Relaxed surfaces of Na2MoO4 (Fd-3m)

Miller indices refer to the conventional cell with roughly a = 9.1 Å. A slab's termination, or an adsorbate's site, needn't be the most stable one. Unless it was free, the lattice is the bulk crystal's, which may come from another functional.

A (310) slab (16 Mo, 32 Na and 64 O atoms), relaxed in r2SCAN:
112
Lattice="9.0671 0 0 0 14.3363 0 0 0 27.4457" pbc="T T F"
O 8.874 2.481 7.359
O 4.644 9.413 7.485
Na 4.599 4.352 8.01
O 6.808 4.277 8.108
O 6.587 11.379 8.066
Na 7.421 13.384 8.582
Mo 7.872 2.945 8.659
O 4.111 6.391 8.701
Na 6.361 6.553 8.671
Mo 5.654 10.048 8.714
O 0.498 13.708 8.796
O 6.872 1.522 9.178
O 6.766 8.7 9.275
O 2.452 1.287 9.538
O 2.13 8.367 9.456
Na 8.993 8.929 9.483
Na 4.656 1.511 9.684
O 8.927 3.558 9.984
Mo 3.184 7.085 10.039
Na 2.297 10.725 10.007
O 4.606 10.69 10.04
Mo 1.39 14.331 10.138
Na 2.178 3.457 10.187
O 4.568 3.707 10.241
O 9.038 10.942 10.405
O 2.181 5.768 10.711
O 2.391 12.995 10.786
O 6.612 5.647 10.892
Na 8.946 5.705 10.935
O 6.962 12.842 10.908
Na 4.668 12.799 11.025
O 4.296 7.713 11.277
O 0.263 0.625 11.385
Na 6.939 0.719 11.501
Mo 5.614 4.336 11.543
Na 6.75 7.961 11.504
Mo 7.954 11.552 11.636
O 0.073 7.94 11.657
O 4.487 0.757 11.806
O 6.65 3.033 12.146
Na 0.003 2.832 12.246
Na 4.499 9.986 12.231
O 6.908 10.237 12.217
O 2.153 9.869 12.282
O 2.391 2.702 12.388
O 4.61 4.945 12.868
Mo 1.122 8.592 12.939
Na 2.232 5.01 13
Na 2.262 12.149 12.992
O 8.942 12.191 12.968
Mo 3.415 1.419 13.057
O 8.947 5.041 13.108
O 4.648 12.216 13.23
O 2.135 7.298 13.617
O 2.396 0.134 13.724
O 6.93 7.034 13.722
Na 4.537 7.15 13.683
Na 0.004 0.018 13.762
O 6.669 14.207 13.829
O 0.114 9.289 14.215
O 4.413 2.128 14.338
Na 6.765 2.158 14.446
Mo 7.949 5.749 14.389
O 4.409 9.314 14.478
Na 6.796 9.356 14.454
Mo 5.656 12.913 14.507
O 0.077 2.223 14.578
O 6.925 4.466 15.058
Na 4.537 4.336 15.2
O 2.375 11.268 15.228
Na 9.032 11.518 15.215
O 6.686 11.635 15.163
O 2.117 4.135 15.299
O 9.021 6.411 15.64
Mo 3.42 9.952 15.81
O 4.607 13.565 15.788
Mo 1.08 2.832 15.902
Na 2.405 6.449 15.945
Na 2.217 13.543 15.942
O 4.796 6.543 16.061
O 8.829 13.791 16.168
Na 0.135 8.705 16.421
Na 4.413 1.463 16.51
O 2.429 8.663 16.537
O 2.078 1.521 16.554
O 6.715 1.401 16.735
O 6.925 8.509 16.66
O 4.505 10.563 17.041
O 0.035 3.461 17.205
Na 6.711 3.711 17.258
Mo 5.924 7.174 17.308
Mo 7.718 0.083 17.407
O 0.072 10.814 17.405
Na 6.83 10.78 17.439
O 4.393 3.61 17.461
Na 0.123 5.657 17.762
O 6.985 5.881 17.908
Na 4.46 12.575 17.962
O 6.663 13.138 17.989
O 2.233 12.805 18.17
O 2.339 5.646 18.268
O 5.031 7.797 18.649
O 8.644 0.777 18.745
Mo 1.12 11.457 18.731
Na 1.827 0.615 18.775
Mo 3.338 4.223 18.787
Na 2.888 8.121 18.863
O 2.274 2.891 19.338
Na 0.066 2.816 19.436
O 2.053 10.126 19.38
O 0.11 12.091 19.961
O 4.341 4.687 20.087
